Relaxed surfaces of Pd6BiSe2 (I4mm)

Miller indices refer to the conventional cell with roughly a = 4.1 Å, c = 20.3 Å. A slab's termination, or an adsorbate's site, needn't be the most stable one. Unless it was free, the lattice is the bulk crystal's, which may come from another functional.

A (001) slab (2 Bi, 12 Pd and 4 Se atoms), relaxed in r2SCAN with the first 7 atoms held:
18
Lattice="4.0891 0 0 0 4.0891 0 0 0 31.9693" pbc="T T F"
Pd 2.045 0 13.352
Pd 0 2.045 13.352
Se 2.045 2.045 14.778
Pd 2.045 2.045 17.192
Se 0 0 17.634
Pd 2.045 0 19.182
Pd 0 2.045 19.182
Pd 0 0 7.333
Se 2.045 2.045 7.613
Pd 2.045 0 9.234
Pd 0 2.045 9.234
Bi 0 0 11.246
Pd 2.045 2.045 11.305
Pd 0 0 21.248
Bi 2.045 2.045 21.225
Pd 2.045 0 23.302
Pd 0 2.045 23.302
Se 0 0 24.7

A (001) slab (8 Bi, 48 Pd and 16 Se atoms), relaxed in r2SCAN with the first 28 atoms held:
72
Lattice="8.1781 0 0 -4.0891 8.1781 0 0 0 31.9693" pbc="T T F"
Pd 2.045 0 13.352
Pd 6.134 0 13.352
Pd 0 2.045 13.352
Pd 4.089 2.045 13.352
Pd -2.045 4.089 13.352
Pd 2.045 4.089 13.352
Pd 0 6.134 13.352
Pd 4.089 6.134 13.352
Se 2.045 2.045 14.778
Se 6.134 2.045 14.778
Se -2.045 6.134 14.778
Se 2.045 6.134 14.778
Pd 2.045 2.045 17.192
Pd 6.134 2.045 17.192
Pd -2.045 6.134 17.192
Pd 2.045 6.134 17.192
Se 0 0 17.634
Se 4.089 0 17.634
Se 0 4.089 17.634
Se 4.089 4.089 17.634
Pd 2.045 0 19.182
Pd 6.134 0 19.182
Pd 0 2.045 19.182
Pd 4.089 2.045 19.182
Pd -2.045 4.089 19.182
Pd 2.045 4.089 19.182
Pd 0 6.134 19.182
Pd 4.089 6.134 19.182
Se 2.045 2.347 6.114
Pd 0.611 0.624 7.15
Pd 3.478 0.624 7.15
Pd 0.223 3.494 7.281
Pd 3.866 3.494 7.281
Se 2.045 5.854 7.522
Se -2.045 6.729 7.508
Se 6.134 2.312 7.562
Pd 6.134 0.002 8.422
Pd -0.014 6.21 8.897
Pd 4.103 6.21 8.897
Pd -2.045 4.227 9.083
Pd 2.045 4.127 9.261
Pd -0.158 1.927 9.445
Pd 4.247 1.927 9.445
Pd 2.045 0.035 9.47
Bi 0.002 4.11 11.175
Bi 4.087 4.11 11.175
Pd 2.045 2.095 11.336
Pd -2.045 6.068 11.299
Pd 2.045 6.148 11.273
Bi 0.043 8.113 11.264
Bi 4.047 8.113 11.264
Pd 6.134 2.079 11.44
Bi 2.045 2.044 21.221
Bi 6.134 2.045 21.224
Bi -2.045 6.134 21.224
Bi 2.045 6.133 21.225
Pd 4.09 -0.001 21.252
Pd 8.177 -0.001 21.252
Pd -0.001 4.09 21.252
Pd 4.09 4.09 21.252
Pd 2.045 0 23.306
Pd 6.134 0.002 23.306
Pd 0.002 2.045 23.31
Pd 4.087 2.045 23.31
Pd 2.045 4.089 23.306
Pd 6.134 4.087 23.307
Pd 0 6.134 23.31
Pd 4.089 6.134 23.31
Se 0 0 24.703
Se 4.089 0 24.703
Se 0 4.089 24.703
Se 4.089 4.089 24.703
